Relaxed structures from a DFT study of interstitial C at the asymmetric 35.4° grain boundary (1 -4 1)/(-11 -4 5) (Σ27) in bcc Mo

They can include metastable forms and reference structures, such as a clean host or a free molecule. Learned potentials proposed many of the starting structures, and made any amorphous part.

The clean boundary (Mo248), relaxed in r2SCAN:
248
Lattice="10.4499 0 0 0.475 12.0915 0 -4.5466 2.2328 31.1499" pbc="T T T"
Mo 3.099 3.474 0.323
Mo 8.324 3.474 0.323
Mo 4.978 7.496 0.409
Mo 10.203 7.496 0.409
Mo 1.662 11.531 0.382
Mo 6.887 11.531 0.382
Mo 0.249 2.351 1.078
Mo 5.474 2.351 1.078
Mo 2.128 6.385 1.133
Mo 7.353 6.385 1.133
Mo 4.036 10.399 1.165
Mo 9.261 10.399 1.165
Mo 2.615 1.228 1.817
Mo 7.84 1.228 1.817
Mo 4.501 5.269 1.829
Mo 9.726 5.269 1.829
Mo 1.173 9.282 1.912
Mo 6.398 9.282 1.912
Mo 1.656 4.154 2.53
Mo 6.881 4.154 2.53
Mo 0.242 12.199 2.594
Mo 5.467 12.199 2.594
Mo 3.536 8.166 2.657
Mo 8.761 8.166 2.657
Mo 4.049 3.037 3.267
Mo 9.274 3.037 3.267
Mo 0.667 7.053 3.384
Mo 5.892 7.053 3.384
Mo 2.609 11.069 3.359
Mo 7.834 11.069 3.359
Mo 1.253 1.905 4.021
Mo 6.478 1.905 4.022
Mo 3.04 5.965 4.093
Mo 8.265 5.965 4.093
Mo 4.988 9.925 4.162
Mo 10.213 9.925 4.162
Mo 3.596 0.807 4.757
Mo 8.821 0.807 4.757
Mo 0.167 4.821 4.754
Mo 5.392 4.821 4.754
Mo 2.068 8.773 4.937
Mo 7.293 8.773 4.937
Mo 2.644 3.857 5.41
Mo 7.869 3.857 5.41
Mo 1.245 11.777 5.525
Mo 6.47 11.777 5.525
Mo 4.41 7.623 5.712
Mo 9.635 7.623 5.712
Mo -0.042 2.571 6.113
Mo 5.183 2.571 6.113
Mo 3.474 10.492 6.247
Mo 8.699 10.492 6.247
Mo 1.339 6.296 6.422
Mo 6.564 6.296 6.422
Mo 2.623 2.156 7.112
Mo 7.848 2.156 7.112
Mo 0.867 9.754 7.346
Mo 6.092 9.754 7.346
Mo -0.396 12.251 7.528
Mo 4.829 12.251 7.528
Mo 3.978 5.144 7.594
Mo 9.202 5.144 7.594
Mo 2.722 7.79 7.787
Mo 7.946 7.79 7.787
Mo 0.033 2.94 8.495
Mo 5.258 2.94 8.495
Mo 1.933 12.546 8.566
Mo 7.158 12.546 8.566
Mo -0.238 7.961 8.891
Mo 4.987 7.961 8.891
Mo 3.413 10.342 8.913
Mo 8.638 10.342 8.913
Mo 1.132 5.681 9.141
Mo 6.357 5.681 9.141
Mo 2.459 3.406 9.509
Mo 7.684 3.406 9.509
Mo -1.376 1.089 9.875
Mo 3.849 1.089 9.875
Mo 0.573 10.812 10.036
Mo 5.798 10.812 10.036
Mo 2.017 8.527 10.248
Mo 7.242 8.527 10.248
Mo 3.469 6.234 10.395
Mo 8.694 6.234 10.395
Mo -0.391 3.963 10.758
Mo 4.834 3.963 10.758
Mo 1.029 1.582 11.05
Mo 6.254 1.582 11.05
Mo 2.934 11.363 11.298
Mo 8.159 11.363 11.298
Mo -0.83 9.033 11.49
Mo 4.395 9.033 11.49
Mo 0.598 6.749 11.682
Mo 5.823 6.749 11.682
Mo 1.994 4.45 11.959
Mo 7.219 4.45 11.959
Mo 3.41 2.14 12.253
Mo 8.635 2.14 12.253
Mo 0.089 11.881 12.513
Mo 5.314 11.881 12.513
Mo 1.533 9.568 12.738
Mo 6.758 9.568 12.738
Mo 2.963 7.26 12.943
Mo 8.188 7.26 12.943
Mo -0.85 4.981 13.2
Mo 4.375 4.981 13.2
Mo 0.562 2.657 13.471
Mo 5.787 2.657 13.471
Mo 2.471 12.419 13.743
Mo 7.696 12.419 13.743
Mo -1.32 10.089 13.98
Mo 3.905 10.089 13.98
Mo 0.108 7.789 14.209
Mo 5.333 7.789 14.209
Mo 1.526 5.495 14.437
Mo 6.75 5.495 14.437
Mo 2.941 3.184 14.697
Mo 8.166 3.184 14.697
Mo -0.377 12.944 14.961
Mo 4.847 12.944 14.961
Mo 1.06 10.619 15.217
Mo 6.284 10.619 15.217
Mo 2.478 8.311 15.46
Mo 7.703 8.311 15.46
Mo -1.325 6.014 15.69
Mo 3.9 6.014 15.69
Mo 0.094 3.705 15.933
Mo 5.319 3.705 15.933
Mo 1.531 1.38 16.189
Mo 6.756 1.38 16.189
Mo -1.788 11.14 16.453
Mo 3.437 11.14 16.453
Mo -0.372 8.829 16.713
Mo 4.853 8.829 16.713
Mo 1.045 6.536 16.941
Mo 6.27 6.536 16.941
Mo 2.474 4.235 17.17
Mo 7.698 4.235 17.17
Mo -1.318 1.906 17.407
Mo 3.907 1.906 17.407
Mo 0.591 11.668 17.679
Mo 5.816 11.668 17.679
Mo 2.003 9.343 17.949
Mo 7.228 9.343 17.949
Mo -1.809 7.064 18.207
Mo 3.416 7.064 18.207
Mo -0.38 4.756 18.412
Mo 4.845 4.756 18.412
Mo 1.064 2.443 18.637
Mo 6.289 2.443 18.637
Mo -2.256 12.184 18.897
Mo 2.969 12.184 18.897
Mo -0.841 9.874 19.191
Mo 4.384 9.874 19.191
Mo 0.556 7.576 19.468
Mo 5.781 7.576 19.468
Mo 1.984 5.291 19.66
Mo 7.209 5.291 19.66
Mo -1.781 2.961 19.852
Mo 3.444 2.961 19.852
Mo 0.124 12.743 20.1
Mo 5.349 12.743 20.1
Mo 1.545 10.361 20.392
Mo 6.77 10.361 20.392
Mo -2.315 8.091 20.755
Mo 2.91 8.091 20.755
Mo -0.863 5.797 20.902
Mo 4.362 5.797 20.902
Mo 0.581 3.513 21.114
Mo 5.806 3.513 21.114
Mo 2.529 13.235 21.275
Mo 7.754 13.235 21.275
Mo -1.306 10.918 21.641
Mo 3.919 10.918 21.641
Mo 0.021 8.643 22.009
Mo 5.246 8.643 22.009
Mo -2.259 3.982 22.237
Mo 2.966 3.982 22.237
Mo 1.391 6.363 22.259
Mo 6.616 6.363 22.259
Mo -0.779 1.778 22.584
Mo 4.445 1.778 22.584
Mo 1.12 11.384 22.655
Mo 6.345 11.384 22.655
Mo -1.568 6.534 23.363
Mo 3.657 6.534 23.363
Mo 1.549 2.074 23.622
Mo 6.774 2.074 23.622
Mo -2.824 9.18 23.556
Mo 2.401 9.18 23.556
Mo 0.286 4.57 23.804
Mo 5.511 4.57 23.804
Mo -1.469 12.168 24.038
Mo 3.756 12.168 24.038
Mo -0.186 8.028 24.728
Mo 5.039 8.028 24.728
Mo -2.321 3.832 24.903
Mo 2.904 3.832 24.903
Mo 1.195 11.753 25.037
Mo 6.42 11.753 25.037
Mo -3.257 6.701 25.438
Mo 1.968 6.701 25.438
Mo -0.091 2.547 25.625
Mo 5.133 2.547 25.625
Mo -1.491 10.467 25.74
Mo 3.734 10.467 25.74
Mo -0.915 5.551 26.213
Mo 4.31 5.551 26.213
Mo 0.986 9.503 26.396
Mo 6.211 9.503 26.396
Mo -2.443 13.517 26.393
Mo 2.782 13.517 26.393
Mo -3.835 4.399 26.988
Mo 1.39 4.399 26.988
Mo -1.887 8.359 27.057
Mo 3.338 8.359 27.057
Mo -0.1 12.419 27.128
Mo 5.125 12.419 27.128
Mo -1.456 3.255 27.791
Mo 3.769 3.255 27.791
Mo 0.486 7.271 27.766
Mo 5.711 7.271 27.766
Mo -2.895 11.287 27.883
Mo 2.33 11.287 27.883
Mo -2.383 6.158 28.492
Mo 2.842 6.158 28.492
Mo 0.912 2.125 28.556
Mo 6.137 2.125 28.556
Mo -0.503 10.171 28.62
Mo 4.722 10.171 28.62
Mo -0.019 5.042 29.238
Mo 5.206 5.042 29.238
Mo -3.348 9.056 29.321
Mo 1.877 9.056 29.321
Mo -1.461 13.097 29.333
Mo 3.764 13.097 29.333
Mo -2.882 3.925 29.984
Mo 2.343 3.925 29.984
Mo -0.974 7.939 30.017
Mo 4.251 7.939 30.017
Mo 0.904 11.973 30.072
Mo 6.129 11.973 30.072
Mo -3.825 6.828 30.741
Mo 1.4 6.828 30.741
Mo -0.509 2.793 30.768
Mo 4.716 2.793 30.768
Mo -1.945 10.85 30.827
Mo 3.28 10.85 30.827
